Relaxed point defects in Li2ZnSe2 (P42/nmc)

Each is one defect in a periodic cell, named by the atoms that it adds and removes. Nearby atoms may have rearranged, and its site needn't be the most stable one. Unless it was free, the lattice is the bulk crystal's, which may come from another functional.

Zn in place of one Se atom (Li32Se31Zn17, charge +4), loosely relaxed in r2SCAN+rVV10:
80
Lattice="8.1989 8.1989 0 -8.1989 8.1989 0 0 0 11.6529" pbc="T T T"
Zn -4.328 4.382 0.004
Zn 3.868 7.922 0.015
Se -0.007 6.311 1.445
Se -4.241 10.248 1.372
Se 4.254 10.248 1.353
Se 0.079 10.252 1.38
Se -0.005 14.186 1.441
Se 4.093 6.075 1.458
Se -4.104 6.222 1.458
Li -2.066 10.251 2.609
Li 1.879 2.049 2.777
Li -2.001 6.131 2.76
Li 1.987 6.059 2.772
Li -6.212 6.244 2.77
Li 2.102 10.251 2.786
Li -2.002 14.362 2.756
Li -1.878 2.054 2.903
Li -4.063 4.204 3.064
Li 4.141 8.096 3.064
Li -4.07 8.274 3.069
Li 0.051 8.291 3.083
Li -4.073 12.223 3.07
Li 0.049 12.211 3.083
Se -2.01 4.085 4.347
Se 6.2 8.214 4.342
Se 2.081 4.07 4.372
Se -6.115 8.228 4.373
Se -2.014 8.23 4.368
Se 2.11 8.225 4.384
Se -2.017 12.269 4.369
Se 2.107 12.275 4.386
Li 0.032 0.038 5.632
Li 0.027 4.065 5.626
Zn -6.017 6.108 5.741
Zn -2.095 6.229 5.736
Zn 2.18 6.193 5.741
Zn -5.792 10.249 5.728
Zn 5.856 10.245 5.691
Zn -2.093 14.272 5.734
Zn -1.981 10.249 5.798
Zn 2.012 10.25 5.806
Se 0.038 2.051 7.118
Se 0.036 6.08 7.15
Se 0.038 14.419 7.149
Se -4.053 6.132 7.207
Se 4.147 6.17 7.205
Se 0.024 10.249 7.238
Se 4.063 10.246 7.274
Se -3.985 10.25 7.281
Li -3.991 8.178 8.538
Li -0.004 8.156 8.483
Li 4.028 8.195 8.545
Li -3.99 12.323 8.535
Li -0.003 12.343 8.479
Li 4.023 12.301 8.536
Li -2.003 2.051 8.578
Li 0.115 4.039 8.565
Li -8.086 8.261 8.566
Li -2.034 6.14 8.723
Li -2.032 14.359 8.72
Li 2.11 6.106 8.804
Li -6.087 6.195 8.804
Li -6.085 10.248 8.751
Li 1.992 10.248 8.888
Li -1.967 10.25 8.967
Se 2.102 4.05 10.196
Se -2.018 8.121 10.193
Se -6.098 8.247 10.199
Se 2.035 8.165 10.174
Se 2.032 12.334 10.172
Se -2.016 12.38 10.194
Se -1.969 4.125 10.288
Se 6.231 8.172 10.289
Zn 5.87 10.248 11.308
Zn 0.236 4.872 11.351
Zn 0.238 15.627 11.351
Zn -4.003 8.221 11.64
Zn -0.018 8.264 11.64
Zn -0.017 12.234 11.64
Zn -4.003 12.275 11.639

Zn in place of one Se atom (Li32Se31Zn17, charge -2), loosely relaxed in r2SCAN+rVV10:
80
Lattice="8.1989 8.1989 0 -8.1989 8.1989 0 0 0 11.6529" pbc="T T T"
Zn 0.081 0.093 0.144
Zn 0.085 4.009 0.144
Zn -0.114 2.051 1.371
Se 4.104 6.148 1.431
Se -4.094 6.152 1.43
Se 0.005 6.3 1.419
Se -4.287 10.249 1.425
Se -0.004 10.249 1.434
Se 4.273 10.249 1.424
Se 0.005 14.199 1.42
Li -2.132 10.249 2.684
Li 2.126 10.25 2.683
Li -2.022 6.183 2.762
Li 2.028 6.176 2.752
Li -2.022 14.317 2.762
Li 2.028 14.322 2.75
Li 1.857 2.05 2.904
Li -1.983 2.049 3
Li -0.031 4.08 2.954
Li 8.168 8.219 2.954
Li -4.03 4.117 3.076
Li 4.045 4.095 3.076
Li -4.154 8.205 3.075
Li 0.007 8.234 3.065
Li 4.168 8.184 3.075
Li 0.007 12.263 3.065
Se 1.998 4.128 4.426
Se -6.2 8.171 4.426
Se -2.07 8.227 4.398
Se 2.083 8.217 4.402
Se 6.204 8.154 4.45
Se -2.07 12.272 4.398
Se 2.083 12.282 4.401
Se -1.994 4.145 4.45
Zn 2.008 2.05 5.836
Zn -1.961 2.051 5.834
Zn 6.112 6.132 5.816
Zn -2.087 6.168 5.816
Zn 2.02 6.155 5.821
Zn -2.056 10.25 5.808
Zn 2.081 10.25 5.81
Zn 2.021 14.343 5.82
Se 4.077 6.139 7.21
Se -4.122 6.162 7.211
Se -0.016 6.179 7.248
Se -4.105 10.249 7.21
Se 0.013 10.249 7.224
Se 4.129 10.25 7.205
Se -0.016 14.319 7.247
Se 0.019 2.052 7.31
Li -4.057 4.109 8.556
Li 4.08 4.103 8.552
Li -4.12 8.197 8.553
Li 0.008 8.219 8.616
Li 4.142 8.191 8.556
Li 0.009 12.279 8.617
Li 0.003 4.133 8.668
Li 0.002 16.367 8.666
Li -2.081 10.249 8.845
Li 2.092 10.249 8.848
Li -2.096 6.202 8.87
Li 2.067 6.217 8.862
Li -2.097 14.296 8.869
Li 2.067 14.283 8.862
Li -6.142 10.25 9.003
Li 6.132 10.249 8.982
Se -2.111 4.178 10.169
Se 2.136 4.2 10.154
Se -6.064 8.101 10.155
Se 6.088 8.121 10.168
Se -2.051 8.243 10.236
Se 2.064 8.245 10.243
Se -2.051 12.255 10.235
Se 2.064 12.253 10.241
Zn -4.054 4.108 11.628
Zn 4.076 4.11 11.63
Zn -4.124 8.189 11.629
Zn 4.147 8.191 11.627
Zn 0.008 12.261 11.65
Zn 0.007 8.238 11.65

Zn in place of one Se atom (Li32Se31Zn17, charge +3, atomic moments summing to 0.4 μB), loosely relaxed in r2SCAN+rVV10:
80
Lattice="8.1989 8.1989 0 -8.1989 8.1989 0 0 0 11.6529" pbc="T T T"
Zn -1.597 2.05 0.056
Se 4.365 10.25 1.298
Se 4.096 6.124 1.412
Se -4.103 6.177 1.413
Se -0.011 6.28 1.417
Se -4.241 10.249 1.371
Se 0.081 10.25 1.372
Se -0.011 14.217 1.416
Li 1.784 2.05 2.645
Li -2.069 10.249 2.607
Li -2.01 6.122 2.74
Li 1.997 6.071 2.731
Li -6.202 6.229 2.731
Li 2.163 10.25 2.708
Li -2.01 14.377 2.738
Li -1.717 2.052 2.861
Li -4.048 4.148 3.027
Li 4.153 8.152 3.026
Li -4.086 8.252 3.04
Li -4.087 12.247 3.039
Li 0.04 8.272 3.07
Li 0.04 12.227 3.07
Se 2.058 4.075 4.345
Se -6.14 8.224 4.345
Se -2.019 4.09 4.359
Se -2.032 8.228 4.361
Se 2.112 8.223 4.361
Se 6.182 8.209 4.358
Se -2.033 12.271 4.361
Se 2.11 12.275 4.362
Li 0.022 0.031 5.638
Li 0.021 4.069 5.637
Zn -6.024 6.108 5.734
Zn -2.105 6.226 5.741
Zn 2.174 6.191 5.735
Zn -5.826 10.249 5.698
Zn 5.848 10.248 5.693
Zn -2.104 14.274 5.742
Zn -2.012 10.249 5.794
Zn 1.998 10.249 5.786
Se 0.017 2.051 7.126
Se 0.029 6.093 7.148
Se 0.03 14.405 7.149
Se -4.067 6.144 7.218
Se 4.133 6.156 7.218
Se 0.006 10.249 7.221
Se -4.021 10.249 7.267
Se 4.035 10.249 7.252
Li 0.002 8.166 8.502
Li 4.004 8.202 8.532
Li 0.003 12.332 8.502
Li 4.004 12.297 8.531
Li 0.081 4.052 8.579
Li -8.118 8.247 8.579
Li -4.019 8.188 8.557
Li -4.019 12.311 8.557
Li 6.133 10.25 8.667
Li -2.026 6.132 8.786
Li 2.083 6.108 8.844
Li -6.116 6.191 8.844
Li -6.108 10.249 8.783
Li -2.024 14.367 8.786
Li -1.991 10.25 8.935
Li 1.984 10.249 8.891
Se -2 4.056 10.248
Se 2.061 4.054 10.218
Se -2.033 8.148 10.199
Se -6.138 8.246 10.218
Se 2.042 8.175 10.183
Se 6.198 8.244 10.247
Se 2.043 12.323 10.183
Se -2.031 12.351 10.199
Zn 0.116 4.655 11.444
Zn 0.116 15.843 11.445
Zn -4.229 4.244 11.635
Zn 3.969 8.058 11.635
Zn -4.041 8.203 11.635
Zn -0.003 8.238 11.632
Zn -4.041 12.296 11.635
Zn -0.001 12.26 11.632

Zn in place of one Se atom (Li32Se31Zn17, charge -1, atomic moments summing to 0.4 μB), relaxed in r2SCAN+rVV10:
80
Lattice="8.1989 8.1989 0 -8.1989 8.1989 0 0 0 11.6529" pbc="T T T"
Zn 0.022 4.175 0.172
Zn 0.022 16.324 0.17
Zn -0.056 2.051 1.155
Se -4.099 6.15 1.426
Se 4.1 6.149 1.426
Se -0.003 6.337 1.445
Se -4.281 10.249 1.416
Se 4.291 10.249 1.417
Se 0.002 10.25 1.444
Se -0.003 14.162 1.443
Li -2.132 10.249 2.683
Li 2.141 10.25 2.681
Li -2.045 6.202 2.77
Li 2.04 6.198 2.761
Li -2.044 14.297 2.77
Li 2.04 14.301 2.761
Li -1.932 2.05 2.94
Li 1.887 2.051 2.872
Li -0.017 4.156 2.915
Li -0.017 16.343 2.915
Li -4.029 4.106 3.071
Li 4.044 4.092 3.072
Li -4.155 8.207 3.072
Li 4.17 8.194 3.071
Li 0.009 8.262 3.105
Li 0.009 12.238 3.103
Se -1.989 4.126 4.431
Se 1.989 4.116 4.409
Se -6.209 8.183 4.409
Se -2.079 8.226 4.408
Se 2.096 8.223 4.409
Se 6.209 8.174 4.43
Se -2.079 12.273 4.408
Se 2.095 12.276 4.409
Zn 2.009 2.051 5.837
Zn -2.055 6.168 5.82
Zn 2.031 6.158 5.809
Zn -2.077 10.249 5.832
Zn 2.077 10.25 5.834
Zn -2.055 14.331 5.819
Zn 2.03 14.34 5.809
Zn -2.01 2.051 5.85
Se 4.09 6.143 7.204
Se -4.109 6.156 7.204
Se -0.003 6.177 7.239
Se -4.128 10.25 7.23
Se 0.002 10.249 7.226
Se 4.127 10.25 7.234
Se -0.003 14.321 7.239
Se 0.003 2.051 7.291
Li -4.053 4.113 8.57
Li 0.006 4.13 8.635
Li 4.062 4.108 8.573
Li -4.137 8.192 8.572
Li 0.009 8.219 8.606
Li 4.146 8.188 8.57
Li 0.009 12.279 8.606
Li 0.006 16.369 8.634
Li -2.077 6.199 8.872
Li 2.065 6.201 8.871
Li -2.086 10.249 8.852
Li 2.082 10.25 8.859
Li -2.077 14.299 8.872
Li 2.065 14.297 8.871
Li -2.048 2.05 8.989
Li 2.033 2.05 9.001
Se -2.07 4.177 10.203
Se 2.079 4.184 10.204
Se -6.119 8.115 10.203
Se 6.128 8.123 10.201
Se -2.059 8.238 10.238
Se 2.068 8.238 10.242
Se -2.059 12.26 10.238
Se 2.068 12.261 10.242
Zn -4.057 4.11 11.632
Zn 4.073 4.111 11.633
Zn -4.126 8.188 11.633
Zn 4.143 8.189 11.632
Zn 0.005 8.266 11.638
Zn 0.006 12.233 11.637

One interstitial Li atom (Li65Se64Zn32, charge +1), relaxed in r2SCAN+rVV10:
161
Lattice="-16.3977 0 0 0 -16.3977 0 -8.1989 -8.1989 11.6529" pbc="T T T"
Li -14.348 -14.353 0.001
Zn -8.175 -12.297 0.013
Zn -4.127 -12.297 0.012
Zn -12.204 -12.204 0.001
Zn -0.099 -12.203 0
Zn -8.197 -8.199 0.001
Zn -4.104 -8.199 0.001
Zn -8.197 -4.105 0
Zn -4.104 -4.105 0
Zn -12.201 -0.101 0
Zn -0.1 -0.101 -0.001
Zn -8.175 -0.008 0.011
Zn -4.126 -0.008 0.01
Se -16.382 -14.35 1.4
Se -12.311 -14.351 1.4
Se -8.213 -14.351 1.411
Se -4.082 -14.351 1.41
Se -8.199 -10.251 1.41
Se -4.095 -10.251 1.41
Se -16.392 -10.228 1.429
Se -12.299 -10.228 1.43
Se -16.394 -6.15 1.418
Se -12.297 -6.15 1.419
Se -8.197 -6.151 1.409
Se -4.096 -6.151 1.409
Se -16.393 -2.074 1.431
Se -12.299 -2.074 1.432
Se -8.199 -2.052 1.41
Se -4.095 -2.052 1.41
Li -10.25 -14.349 2.786
Li -6.148 -14.348 2.758
Li -2.047 -14.348 2.784
Li -14.347 -10.232 2.785
Li -10.237 -10.24 2.772
Li -6.148 -10.25 2.758
Li -2.058 -10.239 2.771
Li -14.347 -6.147 2.764
Li -10.239 -6.148 2.759
Li -6.147 -6.148 2.751
Li -2.056 -6.148 2.759
Li -14.347 -2.062 2.785
Li -10.236 -2.056 2.774
Li -2.059 -2.056 2.773
Li -6.148 -2.047 2.759
Li -14.348 -14.347 2.898
Li -16.397 -16.439 3.095
Li -12.304 -16.441 3.098
Li -8.198 -16.404 3.07
Li -4.104 -16.404 3.069
Li -16.395 -12.263 3.088
Li -12.304 -12.264 3.09
Li -8.199 -12.3 3.07
Li -4.102 -12.299 3.069
Li -16.405 -8.182 3.081
Li -12.295 -8.182 3.082
Li -8.197 -8.198 3.06
Li -4.104 -8.198 3.061
Li -16.405 -4.122 3.082
Li -12.295 -4.122 3.083
Li -8.197 -4.107 3.06
Li -4.104 -4.106 3.06
Se -18.451 -16.396 4.416
Se -14.351 -16.401 4.433
Se -10.249 -16.396 4.418
Se -6.151 -16.398 4.416
Se -18.449 -12.301 4.413
Se -14.35 -12.295 4.431
Se -10.251 -12.301 4.415
Se -6.151 -12.299 4.414
Se -18.455 -8.199 4.417
Se -14.35 -8.197 4.419
Se -10.245 -8.2 4.417
Se -6.151 -8.201 4.41
Se -18.456 -4.099 4.418
Se -14.351 -4.1 4.42
Se -10.244 -4.099 4.418
Se -6.151 -4.097 4.41
Zn -14.347 -18.46 5.842
Zn -18.445 -18.447 5.828
Zn -10.247 -18.449 5.829
Zn -6.147 -18.446 5.82
Zn -18.447 -14.346 5.835
Zn -10.245 -14.346 5.836
Zn -6.147 -14.347 5.827
Zn -18.444 -10.248 5.825
Zn -14.347 -10.234 5.84
Zn -10.248 -10.248 5.826
Zn -6.147 -10.249 5.817
Zn -18.432 -6.148 5.812
Zn -14.347 -6.148 5.827
Zn -10.261 -6.149 5.812
Zn -6.148 -6.148 5.795
Zn -14.346 -14.346 5.859
Se -20.498 -18.452 7.24
Se -8.195 -18.453 7.24
Se -16.397 -18.445 7.237
Se -12.297 -18.445 7.237
Se -20.495 -14.351 7.239
Se -16.398 -14.351 7.244
Se -12.295 -14.352 7.244
Se -8.196 -14.352 7.24
Se -20.497 -10.254 7.237
Se -16.397 -10.258 7.235
Se -12.297 -10.259 7.235
Se -8.195 -10.253 7.237
Se -20.493 -6.152 7.222
Se -16.395 -6.152 7.234
Se -12.299 -6.152 7.234
Se -8.201 -6.152 7.222
Li -20.459 -20.505 8.562
Li -16.379 -20.495 8.572
Li -12.319 -20.495 8.571
Li -8.236 -20.506 8.564
Li -20.495 -16.399 8.583
Li -16.395 -16.398 8.591
Li -12.303 -16.398 8.592
Li -8.202 -16.4 8.583
Li -20.495 -12.304 8.583
Li -16.395 -12.304 8.592
Li -12.303 -12.305 8.592
Li -8.202 -12.303 8.583
Li -20.456 -8.199 8.556
Li -16.379 -8.208 8.569
Li -12.319 -8.208 8.569
Li -8.238 -8.199 8.558
Li -22.545 -22.548 8.757
Li -18.431 -22.546 8.871
Li -14.347 -22.546 8.891
Li -10.262 -22.546 8.87
Li -22.545 -18.45 8.874
Li -18.438 -18.437 8.885
Li -14.347 -18.439 8.897
Li -10.255 -18.437 8.884
Li -22.545 -14.347 8.898
Li -18.448 -14.347 8.897
Li -14.347 -14.347 8.904
Li -10.245 -14.347 8.897
Li -18.437 -10.258 8.882
Li -14.347 -10.255 8.895
Li -10.255 -10.258 8.881
Li -22.545 -10.247 8.868
Se -18.427 -20.5 10.225
Se -14.35 -20.497 10.236
Se -10.272 -20.499 10.224
Se -22.548 -16.412 10.244
Se -18.448 -16.399 10.244
Se -14.349 -16.397 10.245
Se -10.25 -16.399 10.244
Se -22.548 -12.281 10.244
Se -18.448 -12.294 10.244
Se -14.349 -12.296 10.244
Se -10.25 -12.294 10.244
Se -18.427 -8.195 10.223
Se -14.349 -8.196 10.235
Se -10.272 -8.195 10.222
Se -22.548 -20.513 10.254
Se -22.548 -8.185 10.253
Zn -20.493 -16.374 11.642
Zn -8.206 -16.374 11.641
Zn -20.493 -12.325 11.642
Zn -8.206 -12.325 11.642

Li in place of one Zn atom (Li65Se64Zn31, charge -1), relaxed in r2SCAN+rVV10:
160
Lattice="-16.3977 0 0 0 -16.3977 0 -8.1989 -8.1989 11.6529" pbc="T T T"
Li -0.004 -16.393 0
Zn -16.402 -12.325 0.046
Zn -12.316 -12.313 -0.001
Zn -16.401 -8.199 0.018
Zn -12.309 -8.2 0.003
Zn -4.096 -8.2 0.003
Zn -16.401 -4.074 0.045
Zn -12.316 -4.088 -0.001
Zn -4.089 -4.088 -0.001
Se -12.279 -14.35 1.413
Se -8.196 -14.348 1.416
Se -4.114 -14.35 1.413
Se -4.099 -10.25 1.413
Se -16.396 -10.233 1.416
Se -12.295 -10.25 1.414
Se -8.197 -10.25 1.414
Se -16.396 -6.164 1.416
Se -12.295 -6.149 1.413
Se -8.197 -6.15 1.414
Se -4.099 -6.149 1.414
Se -8.196 -2.051 1.415
Se -12.278 -2.049 1.412
Se -4.115 -2.049 1.412
Se -16.398 -14.285 1.467
Se -16.398 -2.111 1.462
Li -14.35 -14.327 2.744
Li -2.046 -14.327 2.744
Li -14.351 -2.062 2.74
Li -2.045 -2.063 2.741
Li -10.244 -14.345 2.761
Li -6.149 -14.345 2.76
Li -14.352 -10.248 2.762
Li -10.249 -10.245 2.77
Li -6.147 -10.245 2.769
Li -2.044 -10.248 2.762
Li -14.352 -6.142 2.761
Li -10.249 -6.147 2.769
Li -6.147 -6.147 2.769
Li -2.044 -6.142 2.762
Li -10.243 -2.046 2.761
Li -6.15 -2.047 2.76
Li -16.401 -16.399 2.987
Li -12.308 -16.399 3.05
Li -4.094 -16.399 3.048
Li -8.201 -16.399 3.06
Li -16.4 -12.324 3.064
Li -12.301 -12.307 3.063
Li -8.202 -12.304 3.063
Li -4.103 -12.307 3.062
Li -16.402 -8.199 3.063
Li -12.306 -8.2 3.068
Li -8.203 -8.201 3.071
Li -4.099 -8.2 3.068
Li -16.401 -4.072 3.061
Li -12.301 -4.093 3.062
Li -8.202 -4.097 3.063
Li -4.103 -4.094 3.062
Se -18.445 -16.397 4.408
Se -14.36 -16.396 4.407
Se -10.252 -16.396 4.413
Se -6.151 -16.396 4.412
Se -18.458 -12.288 4.421
Se -14.346 -12.287 4.422
Se -10.249 -12.296 4.417
Se -6.155 -12.297 4.416
Se -18.45 -8.196 4.414
Se -14.355 -8.196 4.415
Se -10.256 -8.196 4.418
Se -6.151 -8.197 4.417
Se -18.458 -4.105 4.419
Se -14.347 -4.106 4.42
Se -10.25 -4.098 4.417
Se -6.156 -4.097 4.416
Zn -18.448 -18.445 5.811
Zn -14.349 -18.445 5.811
Zn -10.248 -18.445 5.827
Zn -6.148 -18.444 5.826
Zn -18.447 -14.347 5.811
Zn -14.348 -14.347 5.811
Zn -10.247 -14.345 5.827
Zn -6.147 -14.346 5.826
Zn -18.449 -10.246 5.827
Zn -14.346 -10.245 5.827
Zn -10.247 -10.245 5.844
Zn -6.148 -10.245 5.842
Zn -18.45 -6.143 5.827
Zn -14.346 -6.145 5.829
Zn -10.247 -6.146 5.844
Zn -6.148 -6.146 5.842
Se -16.398 -18.453 7.235
Se -8.198 -18.451 7.239
Se -20.497 -18.447 7.236
Se -12.298 -18.447 7.236
Se -20.497 -14.354 7.236
Se -12.298 -14.353 7.236
Se -8.198 -14.351 7.239
Se -16.398 -14.347 7.236
Se -20.489 -10.257 7.233
Se -12.307 -10.256 7.233
Se -16.398 -10.248 7.239
Se -8.198 -10.245 7.246
Se -16.398 -6.153 7.238
Se -8.198 -6.16 7.246
Se -20.489 -6.146 7.233
Se -12.307 -6.146 7.233
Li -20.509 -20.499 8.589
Li -16.402 -20.503 8.583
Li -12.294 -20.498 8.589
Li -8.203 -20.506 8.601
Li -20.504 -16.4 8.587
Li -16.401 -16.4 8.58
Li -12.297 -16.4 8.588
Li -8.202 -16.4 8.591
Li -20.508 -12.301 8.589
Li -16.401 -12.296 8.583
Li -12.294 -12.302 8.589
Li -8.203 -12.295 8.602
Li -20.529 -8.2 8.591
Li -16.402 -8.2 8.589
Li -12.275 -8.2 8.59
Li -8.204 -8.203 8.665
Li -22.536 -22.548 8.913
Li -18.453 -22.549 8.893
Li -14.346 -22.549 8.892
Li -10.266 -22.548 8.912
Li -22.547 -18.442 8.892
Li -18.447 -18.446 8.884
Li -14.349 -18.446 8.884
Li -10.249 -18.442 8.893
Li -22.547 -14.349 8.892
Li -18.447 -14.344 8.885
Li -14.349 -14.344 8.885
Li -10.249 -14.349 8.893
Li -22.533 -10.244 8.912
Li -18.452 -10.24 8.894
Li -14.345 -10.24 8.893
Li -10.267 -10.243 8.913
Se -22.552 -20.476 10.24
Se -18.452 -20.492 10.238
Se -14.351 -20.492 10.239
Se -10.25 -20.476 10.24
Se -22.549 -16.395 10.236
Se -18.451 -16.395 10.237
Se -14.351 -16.395 10.238
Se -10.252 -16.395 10.237
Se -22.551 -12.314 10.239
Se -18.451 -12.297 10.238
Se -14.35 -12.297 10.239
Se -10.25 -12.314 10.239
Se -22.489 -8.197 10.187
Se -18.436 -8.195 10.237
Se -14.367 -8.195 10.236
Se -10.316 -8.197 10.19
Zn -16.402 -20.506 11.648
Zn -16.401 -12.294 11.648
Zn -20.53 -8.2 11.607
Zn -16.401 -8.2 11.634
Zn -12.278 -8.2 11.607
Zn -12.288 -20.512 11.651
Zn -16.402 -16.4 11.652
